Relaxed structures from a DFT study of an N vacancy near the interface of Si3N4 on the polar faces of Al0.25Ga0.75N

They can include metastable forms and reference structures, such as a clean host or a free molecule. Learned potentials proposed many of the starting structures, and made any amorphous part.

A periodic cell (Al20Ga55H21N145Si50, charge -3), relaxed in r2SCAN:
291
Lattice="11.4786 0 0 -0.4415 11.4701 0 -0.3003 -0.2072 23.7841" pbc="T T T"
H 7.282 10.415 0.028
Ga 2.619 1.74 0.292
N 10.124 1.218 0.452
N 0.025 6.703 0.537
N 9.113 4.488 0.686
N 4.452 10.996 0.723
N 6.106 5.122 0.769
N 10.573 9.749 0.842
N 7.081 2.003 0.878
N 0.463 3.587 0.855
N 8.312 7.445 0.93
N 2.114 8.971 0.857
N 3.064 5.848 1.01
N 5.229 8.051 0.954
N 7.482 10.453 1.017
N 1.504 0.536 1.121
Ga 8.779 2.556 1.261
Ga 10.139 7.939 1.334
Al 9.236 11.02 1.322
Ga 6.503 0.314 1.443
Al 0.231 1.786 1.417
Ga 5.666 3.203 1.427
Ga 2.673 4.019 1.393
Ga 10.877 4.984 1.432
Ga 1.782 7.107 1.388
Al 0.862 10.278 1.437
Ga 7.807 5.653 1.455
Al 4.739 6.292 1.466
Ga 6.96 8.685 1.538
Ga 3.899 9.411 1.513
N 0.291 1.848 3.322
N 8.79 2.586 3.299
N 10.092 7.915 3.305
N 0.851 10.131 3.338
N 9.219 10.998 3.252
N 6.529 0.252 3.401
N 5.678 3.387 3.396
N 10.924 4.941 3.35
N 7.813 5.618 3.388
N 4.815 6.381 3.401
N 1.713 7.19 3.396
N 3.888 9.374 3.447
N 3.505 1.045 3.52
N 2.539 4.148 3.461
N 6.939 8.667 3.462
Ga 1.728 0.554 3.739
Ga 6.987 2.064 3.919
Ga 3.871 2.815 3.942
Al 3.018 5.888 3.905
Ga 10.549 9.723 3.93
Ga 10.072 1.3 3.982
Ga 0.79 3.603 3.955
Ga 9.182 4.352 3.97
Al 6.077 5.113 3.983
Ga -0.045 6.684 4.004
Ga 8.324 7.407 3.974
Al 5.201 8.134 4.011
Al 2.131 8.929 4.001
Ga 7.443 10.487 3.967
Ga 4.307 11.234 4.003
N 1.661 0.51 5.877
N 10.074 1.271 5.935
N 6.978 2 5.921
N 0.751 3.598 5.942
N 9.236 4.352 5.933
N 6.102 5.098 5.88
N 2.986 5.913 5.866
N 8.329 7.409 5.926
N 5.186 8.174 5.905
N 2.152 8.906 5.915
N 10.524 9.698 5.894
N 7.418 10.495 5.937
N 3.89 2.831 5.954
N -0.044 6.612 5.968
N 4.373 11.162 6.012
Al 6.533 0.253 6.521
Ga 3.435 1.016 6.466
Ga 0.385 1.778 6.534
Ga 8.741 2.545 6.515
Ga 5.654 3.303 6.518
Ga 2.557 4.106 6.492
Al 10.97 4.849 6.525
Ga 7.862 5.609 6.499
Ga 4.759 6.366 6.508
Al 1.711 7.152 6.49
Ga 10.104 7.926 6.531
Ga 6.965 8.688 6.497
Al 3.887 9.417 6.514
Ga 0.826 10.219 6.523
Ga 9.201 10.956 6.544
N 6.533 0.244 8.442
N 10.978 4.826 8.431
N 7.816 5.589 8.446
N 1.714 7.13 8.39
N 3.913 9.353 8.419
N 3.411 1.034 8.504
N 0.406 1.733 8.538
N 8.746 2.534 8.47
N 5.627 3.315 8.5
N 2.596 4.044 8.485
N 4.818 6.345 8.486
N 10.095 7.945 8.485
N 6.934 8.653 8.456
N 0.836 10.223 8.527
N 9.202 10.941 8.507
Ga 9.187 4.341 9.021
Al 6.096 5.059 9.041
Ga -0.049 6.635 9.018
Ga 8.305 7.391 9.011
Al 5.21 8.117 9.022
Ga 4.291 11.172 9.028
Al 1.717 0.487 9.142
Ga 10.081 1.265 9.096
Ga 6.967 2.025 9.08
Al 3.885 2.781 9.067
Ga 0.834 3.545 9.114
Ga 3.009 5.841 9.076
Ga 2.144 8.892 9.098
Ga 7.416 10.435 9.075
Ga 10.556 9.724 9.182
N 6.12 5.015 10.941
N -0.028 6.656 10.947
N 8.336 7.394 10.927
N 5.202 8.099 10.917
N 3.892 2.781 10.986
N 9.183 4.323 10.951
N 2.953 5.855 11.035
N 7.421 10.419 11.044
N 4.25 11.062 10.988
N 1.686 0.47 11.091
N 10.058 1.306 11.051
N 7.026 1.988 11.063
N 0.807 3.508 11.13
N 2.171 8.819 11.077
N 10.552 9.769 11.216
Ga 10.958 4.876 11.51
Ga 4.77 6.279 11.544
Ga 6.451 0.173 11.574
Al 0.343 1.718 11.636
Al 8.772 2.586 11.562
Ga 5.658 3.24 11.616
Ga 7.852 5.628 11.572
Ga 10.092 7.914 11.596
Ga 6.973 8.606 11.558
Al 3.919 9.282 11.596
Ga 3.477 0.985 11.684
Al 1.66 7.083 11.662
Ga 9.12 11.035 11.743
Ga 2.593 4.066 11.767
Ga 0.941 10.131 11.856
H 0.22 1.502 13.213
H 3.775 1.143 13.278
N 6.067 -0.029 13.404
N 8.92 2.933 13.373
N 10.782 5.186 13.441
N 4.987 6.088 13.445
N 6.968 8.259 13.442
N 8.065 5.755 13.491
N 1.384 7.138 13.534
N 9.985 7.801 13.488
N 4.049 8.674 13.549
N 2.942 4.246 13.649
N 5.559 3.128 13.714
N 8.997 -0.023 13.787
N 1.581 9.816 13.806
H 6.532 3.365 13.939
H -0.027 4.516 13.856
Si 9.137 4.549 13.923
Si 8.388 7.396 13.994
Si 5.474 7.595 14.03
H 4.254 9.605 13.951
Si -0.22 6.82 14.103
Si 4.541 4.632 14.205
H 0.428 2.627 14.26
Si 2.377 8.321 14.31
H 9.298 10.952 14.333
Si 5.551 1.307 14.423
Si 8.809 1.7 14.543
Si 6.929 11.162 14.47
N 0.536 3.36 14.974
N 7.228 1.362 15.112
Si 2.16 3.858 15.107
Si 0.898 10.577 15.101
N 1.513 0.779 15.366
N 10.668 10.609 15.501
N 9.195 4.295 15.59
N 10.084 1.803 15.717
N 3.348 2.694 15.702
N 5.67 7.612 15.737
N 8.456 7.822 15.699
N 4.628 0.42 15.761
N -0.385 6.755 15.85
N 6.567 10.143 15.763
N 4.687 4.794 15.938
Si 10.604 3.418 16.006
N 2.784 8.003 15.993
Si -0.122 0.773 16.1
Si 3 1.139 16.16
H 9.047 5.085 16.205
N 1.941 5.211 16.227
Si 7.017 8.552 16.267
Si 9.805 7.549 16.732
Si 4.349 7.876 16.735
N 1.284 9.997 16.743
Si 4.522 3.302 16.831
Si 5.251 10.828 16.778
H 6.435 2.049 16.934
Si 0.499 5.712 16.992
Si 3.42 5.337 17.058
Si -0.373 10.174 17.13
N 11.08 4.159 17.445
N 4.231 9.523 17.355
Si 2.498 9.127 17.459
N 5.682 2.335 17.562
H 6.834 6.003 17.67
N -0.161 0.299 17.816
N 2.565 1.304 17.81
N 10.307 8.878 17.756
N 9.419 6.386 17.916
N 4.028 6.649 17.939
N 6.813 0.087 18.009
N 7.064 8.717 17.965
N 3.467 3.943 18.051
H 1.997 0.569 18.202
N 0.625 6.709 18.419
Si 7.947 5.961 18.634
Si 7.345 10.319 18.688
N 9.594 2.178 18.843
Si 2.712 2.657 18.853
Si 10.048 3.843 18.873
Si 5.833 1.253 19.017
H 8.586 2.174 18.958
Si 10.294 0.65 19.201
N 8.367 4.412 19.203
Si 10.595 6.452 19.21
N 2.114 8.811 19.194
N 8.957 10.616 19.265
Si 6.508 8.076 19.536
Si 10.113 9.257 19.462
Si 4.27 6.214 19.671
N 4.498 11.282 19.74
Si 1.611 7.224 19.799
N 3.972 2.176 19.901
N 10.96 4.91 19.897
N 1.407 2.961 19.956
N 5.405 4.846 19.998
N 2.564 5.815 20.146
N 7.519 6.832 20.072
N 9.927 7.725 20.129
N 4.902 7.856 20.076
N 6.667 9.693 20.128
N 6.475 2.451 20.211
Si 7.105 4.051 20.297
N -0.015 9.877 20.386
N 2.175 0.306 20.543
Si 1.13 4.587 20.534
Si 1.746 10.041 20.469
Si 4.793 9.646 20.629
Si 3.86 0.662 20.726
Si 4.943 3.298 20.658
N 10.862 0.869 20.868
H -0.408 10.688 20.889
Si 1.003 1.514 20.979
Si 8.734 7.331 21.301
N 0.707 7.323 21.404
H 0.159 8.181 21.363
N 3.175 9.831 21.537
Si 7.288 10.006 21.74
N 8.332 0.212 21.985
N 7.305 4.413 22.013
N 8.295 8.715 22.134
N 4.636 0.846 22.221
N 0.707 4.753 22.215
N 9.555 6.009 22.196
N 5.596 9.901 22.218
H 7.515 0.735 22.324
Si 9.745 1.242 22.344
N 9.885 3.031 22.309
N 4.628 3.582 22.306
H 5.349 6.154 22.353
Si -0.165 6.212 22.529
N 1.041 1.993 22.555
Si 8.877 4.422 22.699
Si 5.758 4.811 22.816
Si 4.225 10.709 22.832
Si 0.102 3.307 22.934
Si 4.311 2.156 23.312
H 1.909 8.744 23.623
H 10.232 9.524 23.602
H 7.957 7.389 23.701
H 4.951 7.927 23.719

A periodic cell (Al20Ga55H21N145Si50, charge +3), relaxed in HSE06:
291
Lattice="11.4786 0 0 -0.4415 11.4701 0 -0.3003 -0.2072 23.7841" pbc="T T T"
H 7.347 10.309 0.003
N 10.224 1.206 0.456
N 0.043 6.647 0.525
N 7.053 1.962 0.742
N 9.166 4.42 0.661
N 0.737 3.539 0.799
N 6.126 5.053 0.757
N 2.151 8.93 0.81
N 10.572 9.697 0.795
N 4.355 11.042 0.77
N 1.654 0.426 0.876
N 3.119 5.84 0.878
N 8.331 7.415 0.898
N 5.277 8.022 0.896
N 7.49 10.429 0.993
Ga 8.836 2.487 1.233
Al 0.422 1.687 1.343
Ga 10.156 7.884 1.337
Al 9.266 10.974 1.319
Ga 6.584 0.272 1.438
Ga 10.909 4.913 1.385
Ga 7.887 5.644 1.44
Ga 1.779 7.107 1.353
Al 0.824 10.183 1.394
Ga 3.344 0.581 1.488
Ga 6.1 3.308 1.507
Ga 2.329 4.344 1.514
Al 4.784 6.269 1.462
Ga 7.009 8.647 1.549
Ga 3.943 9.274 1.493
N 0.383 1.758 3.245
N 8.812 2.523 3.232
N 9.249 10.945 3.225
N 3.522 0.972 3.326
N 5.699 3.334 3.344
N 10.984 4.854 3.288
N 1.757 7.119 3.336
N 10.125 7.853 3.284
N 0.885 10.097 3.293
N 6.554 0.217 3.363
N 2.588 4.065 3.357
N 7.844 5.562 3.351
N 4.832 6.334 3.361
N 6.964 8.621 3.446
N 3.916 9.331 3.403
Ga 1.686 0.455 3.945
Ga 10.118 1.242 3.947
Ga 10.567 9.657 3.939
Ga 7.045 1.994 3.979
Ga 3.925 2.768 3.966
Ga 0.794 3.514 3.982
Ga 9.219 4.297 3.959
Al 6.113 5.095 3.998
Al 3.064 5.86 3.957
Ga -0.016 6.619 3.996
Ga 8.354 7.359 3.993
Al 5.237 8.09 4.026
Al 2.154 8.866 3.996
Ga 7.482 10.434 3.985
Ga 4.387 11.14 4.049
N 3.012 5.845 5.846
N 1.717 0.469 5.882
N 10.117 1.234 5.884
N 7.006 1.964 5.908
N 3.912 2.759 5.887
N 0.794 3.548 5.908
N 9.269 4.305 5.891
N 6.122 5.05 5.858
N -0.013 6.564 5.93
N 8.352 7.367 5.912
N 5.206 8.133 5.889
N 2.178 8.857 5.884
N 10.557 9.659 5.875
N 7.439 10.461 5.919
N 4.384 11.138 5.973
Ga 8.787 2.505 6.532
Ga 5.681 3.267 6.547
Ga 2.586 4.053 6.538
Al 10.999 4.809 6.532
Ga 7.893 5.565 6.514
Ga 4.789 6.329 6.538
Al 1.734 7.101 6.506
Ga 10.131 7.881 6.545
Ga 6.991 8.648 6.522
Al 3.907 9.367 6.534
Al 6.567 0.213 6.552
Ga 3.473 0.975 6.576
Ga 0.4 1.742 6.575
Ga 0.849 10.149 6.564
Ga 9.23 10.921 6.556
N 6.548 0.217 8.439
N 11.007 4.79 8.416
N 7.84 5.554 8.435
N 1.74 7.097 8.384
N 3.934 9.332 8.412
N 3.438 1.008 8.52
N 0.431 1.703 8.526
N 8.771 2.502 8.458
N 5.64 3.285 8.487
N 2.626 4.007 8.48
N 4.837 6.316 8.478
N 10.12 7.913 8.474
N 6.956 8.627 8.451
N 0.861 10.196 8.52
N 9.226 10.916 8.494
Ga 9.214 4.311 9.04
Ga -0.027 6.604 9.037
Ga 8.327 7.362 9.027
Al 5.233 8.092 9.043
Ga 10.102 1.235 9.123
Ga 6.992 2 9.104
Al 3.91 2.762 9.123
Ga 0.856 3.518 9.147
Al 6.118 5.034 9.063
Ga 3.031 5.815 9.108
Ga 2.167 8.859 9.123
Ga 7.441 10.409 9.097
Ga 4.322 11.134 9.076
Al 1.732 0.457 9.18
Ga 10.573 9.695 9.203
N 6.135 4.997 10.949
N 8.35 7.381 10.929
N 5.215 8.08 10.925
N 3.91 2.767 11.018
N 9.204 4.309 10.955
N 2.971 5.835 11.049
N -0.011 6.639 10.954
N 4.271 11.046 11.008
N 1.701 0.455 11.099
N 10.081 1.292 11.059
N 7.044 1.979 11.067
N 0.829 3.495 11.134
N 2.184 8.806 11.083
N 7.44 10.408 11.05
N 10.567 9.754 11.212
Ga 10.975 4.863 11.533
Ga 6.474 0.163 11.593
Al 8.795 2.575 11.581
Ga 5.679 3.23 11.645
Ga 7.869 5.617 11.581
Ga 4.79 6.264 11.569
Ga 10.105 7.899 11.609
Ga 6.987 8.593 11.571
Al 3.933 9.262 11.611
Ga 3.49 0.967 11.714
Al 0.364 1.708 11.662
Al 1.674 7.07 11.683
Ga 2.608 4.056 11.807
Ga 9.139 11.024 11.762
Ga 0.95 10.118 11.872
H 0.258 1.505 13.244
H 3.759 1.132 13.305
N 6.093 -0.002 13.422
N 8.942 2.936 13.386
N 10.797 5.191 13.458
N 8.076 5.761 13.491
N 5.006 6.086 13.469
N 9.988 7.807 13.5
N 6.97 8.267 13.457
N 1.389 7.155 13.554
N 4.052 8.678 13.563
N 2.945 4.266 13.696
N 9.02 -0.005 13.808
N 5.568 3.132 13.752
N 1.58 9.843 13.824
H -0.015 4.53 13.88
Si 9.147 4.558 13.925
H 4.266 9.611 13.948
H 6.537 3.383 13.974
Si 8.389 7.4 13.998
Si 5.48 7.6 14.042
Si -0.218 6.832 14.112
Si 4.547 4.644 14.239
H 0.45 2.663 14.314
Si 2.377 8.348 14.313
Si 5.598 1.334 14.435
H 9.319 10.976 14.358
Si 6.954 11.177 14.483
Si 8.833 1.715 14.564
N 0.552 3.388 15.035
N 7.253 1.37 15.148
Si 0.909 10.62 15.118
Si 2.174 3.891 15.161
N 1.542 0.818 15.442
N 10.681 10.666 15.525
N 9.186 4.314 15.594
N 8.455 7.845 15.705
N 4.656 0.46 15.776
N 10.086 1.837 15.774
N 3.365 2.74 15.766
N 5.673 7.633 15.758
N 6.575 10.158 15.78
N -0.383 6.776 15.87
Si 10.597 3.46 16.021
N 4.698 4.827 15.987
N 2.795 8.04 16.014
Si -0.1 0.82 16.135
Si 3.048 1.174 16.187
H 9.027 5.113 16.19
N 1.953 5.205 16.342
Si 7.022 8.568 16.274
Si 9.8 7.577 16.726
Si 4.36 7.915 16.746
H 6.43 2.014 16.84
N 1.28 10.032 16.76
Si 5.256 10.842 16.752
Si 4.564 3.326 16.853
Si 0.474 5.737 17.015
Si 3.453 5.357 17.118
Si -0.374 10.203 17.139
Si 2.5 9.154 17.427
N 4.236 9.563 17.398
N 5.754 2.351 17.537
N 11.029 4.216 17.471
H 6.76 6.067 17.685
N 10.29 8.913 17.773
N -0.159 0.318 17.863
N 2.711 1.328 17.884
N 9.367 6.441 17.927
N 6.861 0.102 18
N 4.043 6.701 17.975
N 7.061 8.746 18
N 3.578 3.95 18.159
H 2.134 0.588 18.253
H 8.77 2.14 18.322
N 0.563 6.729 18.458
Si 7.894 6.015 18.62
Si 7.357 10.337 18.695
Si 5.976 1.283 18.942
N 9.574 2.205 18.943
Si 2.647 2.725 18.855
Si 10.01 3.891 18.88
Si 10.295 0.681 19.222
N 8.31 4.447 19.174
Si 10.515 6.512 19.212
N 2.07 8.844 19.175
N 8.943 10.658 19.335
Si 10.07 9.289 19.457
Si 6.47 8.127 19.557
Si 4.229 6.336 19.688
N 4.998 0.039 19.781
N 1.199 3.045 19.76
Si 1.558 7.272 19.779
N 10.853 4.979 19.937
N 5.395 4.982 20.073
N 2.523 5.87 20.124
N 7.462 6.863 20.097
N 4.861 7.968 20.138
N 6.613 9.768 20.149
N 6.292 2.546 20.155
N 9.864 7.775 20.162
N 2.063 0.326 20.33
Si 7.072 4.104 20.269
N 3.57 2.368 20.359
Si 1.049 4.682 20.424
N -0.084 9.887 20.433
Si 1.634 10.069 20.358
Si 4.865 3.439 20.564
Si 4.801 9.788 20.602
Si 3.717 0.575 20.7
Si 1.008 1.601 20.811
H -0.447 10.695 20.945
N 10.903 0.94 20.954
Si 8.658 7.386 21.303
H 0.111 8.242 21.343
N 0.672 7.393 21.408
N 3.146 10.059 21.412
Si 7.251 10.106 21.741
N 8.34 0.292 22.02
N 7.321 4.32 22.018
Si 3.29 2.476 22.188
N 0.739 4.848 22.158
N 9.514 6.048 22.219
N 8.17 8.755 22.167
N 5.518 10.19 22.229
Si 9.776 1.26 22.338
N 1.554 2.31 22.318
N 4.479 3.702 22.293
H 7.541 0.82 22.383
N 3.97 0.953 22.414
N 10.068 3.042 22.37
H 5.46 6.179 22.427
Si -0.195 6.264 22.475
Si 8.932 4.425 22.664
Si 0.299 3.378 22.846
Si 5.762 4.781 22.774
Si 4.067 10.862 22.803
H 1.907 8.696 23.574
H 10.205 9.465 23.558
H 7.977 7.385 23.674
H 5.012 7.864 23.662

A periodic cell (Al20Ga55H21N145Si50, charge +2, net moment 1 μB), relaxed in HSE06:
291
Lattice="11.4786 0 0 -0.4415 11.4701 0 -0.3003 -0.2072 23.7841" pbc="T T T"
H 7.352 10.306 0.007
N 10.21 1.208 0.457
N 0.047 6.642 0.526
N 9.177 4.419 0.667
N 7.021 1.973 0.757
N 0.753 3.532 0.804
N 6.121 5.045 0.766
N 2.147 8.908 0.822
N 10.584 9.699 0.808
N 4.333 11.07 0.772
N 1.66 0.434 0.895
N 3.126 5.811 0.906
N 8.328 7.4 0.91
N 5.266 8.04 0.905
N 7.49 10.428 0.997
Ga 8.793 2.502 1.239
Al 0.421 1.688 1.339
Ga 10.16 7.88 1.337
Al 9.269 10.975 1.321
Ga 6.57 0.273 1.43
Ga 3.371 0.79 1.435
Ga 10.947 4.896 1.389
Ga 7.877 5.615 1.45
Ga 1.794 7.063 1.359
Al 0.853 10.194 1.402
Ga 5.904 3.256 1.461
Ga 2.51 4.17 1.451
Al 4.782 6.274 1.46
Ga 7.006 8.642 1.549
Ga 3.924 9.309 1.497
N 0.379 1.758 3.247
N 8.808 2.521 3.237
N 9.247 10.944 3.229
N 3.518 0.972 3.342
N 10.981 4.851 3.294
N 1.755 7.115 3.345
N 10.124 7.852 3.287
N 0.885 10.093 3.303
N 6.55 0.214 3.362
N 5.691 3.331 3.355
N 2.592 4.058 3.366
N 7.845 5.559 3.362
N 4.836 6.334 3.365
N 6.964 8.62 3.449
N 3.915 9.329 3.411
Ga 1.697 0.455 3.926
Ga 10.117 1.245 3.942
Al 3.059 5.843 3.933
Ga 10.569 9.657 3.933
Ga 7.033 2.003 3.958
Ga 3.921 2.765 3.976
Ga 0.809 3.519 3.964
Ga 9.22 4.294 3.956
Al 6.111 5.083 3.99
Ga -0.015 6.614 3.992
Ga 8.353 7.356 3.988
Al 5.234 8.087 4.021
Al 2.154 8.861 3.993
Ga 7.477 10.436 3.979
Ga 4.373 11.146 4.036
N 3.012 5.843 5.841
N 1.715 0.467 5.879
N 10.115 1.233 5.885
N 7.004 1.963 5.904
N 3.911 2.756 5.905
N 0.793 3.547 5.905
N 9.268 4.303 5.895
N 6.122 5.048 5.859
N -0.014 6.562 5.932
N 8.352 7.366 5.913
N 5.206 8.132 5.89
N 2.178 8.854 5.887
N 10.555 9.658 5.875
N 7.438 10.46 5.919
N 4.382 11.137 5.973
Al 6.563 0.214 6.542
Ga 8.783 2.502 6.523
Ga 5.681 3.264 6.541
Ga 2.584 4.053 6.529
Al 11 4.806 6.525
Ga 7.891 5.563 6.506
Ga 4.786 6.325 6.526
Al 1.736 7.097 6.497
Ga 10.131 7.879 6.538
Ga 6.99 8.647 6.514
Al 3.907 9.367 6.526
Ga 9.228 10.921 6.548
Ga 3.471 0.972 6.569
Ga 0.401 1.741 6.562
Ga 0.849 10.15 6.554
N 6.548 0.217 8.436
N 11.006 4.789 8.415
N 7.84 5.553 8.434
N 1.74 7.096 8.381
N 6.956 8.627 8.449
N 3.933 9.331 8.411
N 3.437 1.006 8.522
N 0.431 1.702 8.524
N 8.77 2.501 8.456
N 5.641 3.284 8.489
N 2.624 4.007 8.48
N 4.836 6.315 8.476
N 10.119 7.912 8.473
N 0.86 10.195 8.518
N 9.225 10.916 8.493
Ga 9.213 4.31 9.033
Ga -0.027 6.603 9.03
Ga 8.326 7.361 9.021
Al 5.232 8.09 9.035
Ga 10.102 1.235 9.115
Ga 6.992 1.999 9.098
Al 3.909 2.761 9.114
Ga 0.856 3.516 9.139
Al 6.117 5.034 9.056
Ga 3.031 5.814 9.101
Ga 2.166 8.858 9.115
Ga 7.44 10.408 9.089
Ga 4.321 11.134 9.069
Al 1.731 0.456 9.173
Ga 10.572 9.694 9.194
N 6.134 4.998 10.947
N 8.35 7.381 10.926
N 5.215 8.08 10.921
N 3.91 2.767 11.014
N 9.204 4.309 10.952
N 2.97 5.836 11.047
N -0.011 6.639 10.951
N 7.439 10.407 11.048
N 4.271 11.045 11.005
N 1.701 0.454 11.096
N 10.081 1.292 11.056
N 7.044 1.978 11.065
N 0.829 3.495 11.132
N 2.183 8.806 11.08
N 10.567 9.753 11.21
Ga 10.975 4.863 11.528
Ga 6.474 0.163 11.59
Al 8.795 2.575 11.577
Ga 5.679 3.23 11.638
Ga 7.869 5.617 11.576
Ga 4.789 6.264 11.565
Ga 10.105 7.899 11.604
Ga 6.987 8.592 11.566
Al 3.932 9.262 11.605
Ga 3.49 0.967 11.709
Al 0.364 1.708 11.656
Al 1.674 7.071 11.679
Ga 2.608 4.057 11.801
Ga 9.139 11.023 11.754
Ga 0.949 10.118 11.867
H 0.259 1.506 13.239
H 3.76 1.132 13.301
N 6.093 0.001 13.421
N 8.944 2.937 13.383
N 10.797 5.192 13.455
N 8.076 5.761 13.489
N 5.005 6.088 13.467
N 9.987 7.808 13.497
N 6.97 8.267 13.453
N 1.388 7.158 13.552
N 4.052 8.679 13.559
N 5.567 3.133 13.75
N 2.944 4.267 13.692
N 9.02 -0.003 13.808
N 1.579 9.845 13.825
H -0.015 4.532 13.877
Si 9.149 4.558 13.922
H 4.266 9.613 13.944
H 6.536 3.384 13.971
Si 8.389 7.401 13.996
Si 5.48 7.602 14.04
Si -0.219 6.834 14.111
Si 4.545 4.645 14.237
H 0.45 2.662 14.313
Si 2.377 8.35 14.313
Si 5.596 1.335 14.435
H 9.319 10.977 14.357
Si 6.954 11.18 14.483
Si 8.834 1.716 14.562
N 0.552 3.389 15.031
N 7.253 1.374 15.145
Si 0.909 10.621 15.12
Si 2.173 3.893 15.158
N 1.542 0.819 15.445
N 10.682 10.667 15.529
N 9.188 4.314 15.591
N 8.455 7.847 15.705
N 4.657 0.462 15.777
N 10.088 1.837 15.773
N 3.365 2.741 15.76
N 5.675 7.636 15.756
N 6.576 10.161 15.779
N -0.385 6.778 15.868
Si 10.599 3.461 16.02
N 4.696 4.828 15.983
N 2.795 8.042 16.012
Si -0.101 0.82 16.141
Si 3.047 1.177 16.192
H 9.027 5.111 16.19
N 1.951 5.21 16.333
Si 7.022 8.571 16.276
Si 9.8 7.579 16.728
Si 4.36 7.916 16.744
H 6.426 2.019 16.845
N 1.281 10.031 16.761
Si 5.258 10.845 16.755
Si 4.559 3.329 16.854
Si 0.474 5.739 17.015
Si 3.449 5.36 17.114
Si -0.372 10.204 17.144
Si 2.5 9.153 17.432
N 4.237 9.564 17.393
N 5.748 2.353 17.539
N 11.03 4.217 17.469
H 6.767 6.069 17.685
N 10.29 8.914 17.774
N -0.158 0.319 17.866
N 2.713 1.337 17.886
N 9.37 6.442 17.928
N 6.863 0.105 18.001
N 4.042 6.702 17.971
N 7.063 8.75 18
N 3.568 3.955 18.149
H 2.149 0.591 18.265
H 8.768 2.14 18.338
N 0.566 6.733 18.454
Si 7.897 6.014 18.624
Si 7.358 10.34 18.701
Si 5.973 1.283 18.947
N 9.582 2.206 18.945
Si 2.65 2.731 18.866
Si 10.014 3.891 18.884
Si 10.302 0.683 19.235
N 8.312 4.445 19.174
Si 10.52 6.514 19.215
N 2.074 8.843 19.176
N 8.946 10.66 19.337
Si 10.075 9.291 19.463
Si 6.472 8.128 19.561
Si 4.234 6.329 19.687
N 4.991 0.036 19.775
N 1.196 3.044 19.761
Si 1.562 7.269 19.782
N 10.858 4.981 19.934
N 5.399 4.975 20.056
N 2.527 5.867 20.121
N 7.466 6.865 20.097
N 4.863 7.964 20.134
N 6.298 2.543 20.158
N 9.866 7.777 20.162
N 6.611 9.77 20.15
N 2.072 0.326 20.331
Si 7.075 4.102 20.274
N 3.571 2.381 20.363
Si 1.05 4.676 20.433
N -0.075 9.888 20.431
Si 1.648 10.07 20.369
Si 4.869 3.439 20.579
Si 4.793 9.785 20.611
Si 3.723 0.608 20.692
Si 1.018 1.601 20.822
H -0.438 10.697 20.945
N 10.91 0.937 20.96
Si 8.662 7.385 21.309
H 0.116 8.237 21.344
N 0.674 7.386 21.404
N 3.143 10.037 21.424
Si 7.247 10.108 21.746
N 8.338 0.293 22.018
N 7.329 4.321 22.02
N 0.74 4.843 22.16
N 9.519 6.048 22.218
N 8.171 8.757 22.163
N 5.514 10.186 22.23
N 1.561 2.307 22.32
Si 3.305 2.478 22.268
N 4.499 3.708 22.288
H 7.541 0.819 22.391
N 3.994 0.949 22.391
Si 9.776 1.26 22.355
N 10.074 3.041 22.369
H 5.482 6.179 22.422
Si -0.19 6.26 22.485
Si 8.94 4.422 22.675
Si 5.774 4.783 22.794
Si 4.062 10.858 22.811
Si 0.307 3.372 22.862
H 1.906 8.678 23.587
H 10.228 9.472 23.571
H 7.973 7.356 23.685
H 4.999 7.88 23.671
